Relaxed structures from a DFT study of one Ar atom on free-standing monolayer 1H-WS2 with one S vacancy in the upper face

They can include metastable forms, forms that only their symmetry keeps from distorting, and reference structures, such as a clean host or a free molecule. Many lattices were held, and may come from another functional. Learned potentials proposed many of the starting structures, and made any amorphous part.

A sheet (1 Ar, 53 S and 27 W atoms), relaxed in r2SCAN+rVV10:
81
Lattice="14.2861 8.2481 0 -14.2861 8.2481 0 0 0 17" pbc="T T F"
S 0 -0.001 5.674
S -1.599 2.73 5.776
S 1.6 2.73 5.776
S -4.764 2.751 5.825
S 4.765 2.751 5.826
S -9.524 5.498 5.815
S -6.349 5.5 5.834
S -3.176 5.493 5.829
S 0 5.499 5.815
S 3.177 5.493 5.829
S 6.349 5.499 5.834
S 9.524 5.498 5.815
S -4.762 8.248 5.84
S -1.588 8.248 5.834
S 1.589 8.248 5.834
S 4.762 8.248 5.84
S -11.122 8.268 5.776
S -7.94 8.252 5.829
S 7.941 8.252 5.829
S 11.122 8.267 5.776
S -6.348 10.996 5.834
S -3.169 10.998 5.829
S 0 10.994 5.826
S 3.169 10.998 5.829
S 6.349 10.996 5.833
S -1.565 13.746 5.776
S 1.565 13.746 5.776
W -1.515 0.875 7.285
W 1.516 0.875 7.286
W 0 3.629 7.34
W -11.142 6.433 7.341
W 11.143 6.433 7.34
W 0 14.746 7.286
W -3.164 3.646 7.376
W 3.165 3.646 7.376
W -6.348 3.665 7.391
W 6.348 3.665 7.392
W -7.946 6.419 7.385
W -4.759 6.41 7.395
W -1.585 6.404 7.385
W 1.586 6.404 7.385
W 4.76 6.41 7.395
W 7.947 6.419 7.385
W -9.546 9.165 7.376
W -6.355 9.165 7.395
W -3.171 9.169 7.395
W 0 9.166 7.392
W 3.172 9.169 7.395
W 6.355 9.164 7.395
W 9.547 9.165 7.376
W -4.754 11.92 7.385
W -1.575 11.932 7.376
W 1.576 11.932 7.377
W 4.754 11.92 7.385
S -4.747 2.741 8.943
S -1.538 2.662 8.893
S 1.538 2.662 8.893
S 4.748 2.741 8.944
S -9.561 5.52 8.926
S -6.357 5.5 8.949
S -3.163 5.476 8.945
S 0 5.456 8.926
S 3.164 5.476 8.946
S 6.358 5.5 8.95
S 9.561 5.52 8.926
S -11.211 8.248 8.894
S -7.961 8.249 8.946
S -1.584 8.24 8.95
S 1.585 8.24 8.95
S 7.962 8.249 8.945
S 11.212 8.248 8.893
S -6.344 11.003 8.95
S -3.161 11.018 8.946
S 0 11.014 8.944
S 3.161 11.018 8.946
S 6.345 11.003 8.949
S -1.537 13.833 8.894
S 1.537 13.833 8.894
S -4.762 8.248 8.954
S 4.762 8.248 8.954
Ar -0.018 0.024 11.326

A sheet (1 Ar, 53 S and 27 W atoms), relaxed in r2SCAN+rVV10:
81
Lattice="14.2861 8.2481 0 -14.2861 8.2481 0 0 0 17" pbc="T T F"
S 0 0 5.665
S -1.599 2.732 5.769
S 1.601 2.732 5.767
S -4.764 2.751 5.821
S 4.767 2.752 5.818
S -9.522 5.498 5.809
S -6.347 5.501 5.83
S -3.176 5.495 5.825
S 0 5.501 5.809
S 3.178 5.495 5.823
S 6.35 5.501 5.829
S 9.523 5.498 5.811
S -4.761 8.249 5.836
S -1.588 8.248 5.83
S 1.59 8.249 5.829
S 4.764 8.249 5.835
S -11.12 8.269 5.767
S -7.938 8.253 5.823
S 7.941 8.253 5.826
S 11.121 8.268 5.769
S -6.347 10.997 5.829
S -3.169 10.998 5.825
S 0 10.994 5.82
S 3.171 10.998 5.824
S 6.35 10.997 5.83
S -1.565 13.745 5.769
S 1.566 13.746 5.768
W -1.515 0.875 7.278
W 1.517 0.876 7.276
W 0.001 3.63 7.333
W -11.142 6.434 7.332
W 11.144 6.434 7.334
W 0 14.747 7.277
W -3.163 3.646 7.371
W 3.166 3.647 7.369
W -6.347 3.666 7.387
W 6.349 3.666 7.386
W -7.946 6.42 7.38
W -4.759 6.411 7.392
W -1.585 6.405 7.381
W 1.587 6.405 7.38
W 4.761 6.411 7.391
W 7.948 6.42 7.382
W -9.545 9.166 7.369
W -6.354 9.166 7.391
W -3.171 9.17 7.392
W 0.001 9.167 7.386
W 3.172 9.17 7.391
W 6.356 9.165 7.392
W 9.547 9.166 7.372
W -4.753 11.921 7.381
W -1.575 11.933 7.371
W 1.576 11.933 7.369
W 4.755 11.921 7.381
S -4.746 2.741 8.939
S -1.536 2.662 8.886
S 1.539 2.662 8.884
S 4.747 2.741 8.936
S -9.562 5.522 8.921
S -6.357 5.501 8.945
S -3.162 5.476 8.941
S 0.001 5.454 8.921
S 3.164 5.476 8.94
S 6.358 5.5 8.945
S 9.564 5.521 8.922
S -11.211 8.25 8.884
S -1.583 8.241 8.946
S 1.585 8.241 8.945
S 7.964 8.25 8.942
S 11.214 8.25 8.887
S -7.963 8.25 8.94
S -6.344 11.004 8.945
S -3.16 11.02 8.942
S 0.001 11.016 8.938
S 3.161 11.02 8.94
S 6.345 11.005 8.946
S -1.535 13.835 8.887
S 1.537 13.835 8.885
S -4.762 8.248 8.951
S 4.762 8.248 8.95
Ar -14.258 8.251 11.335
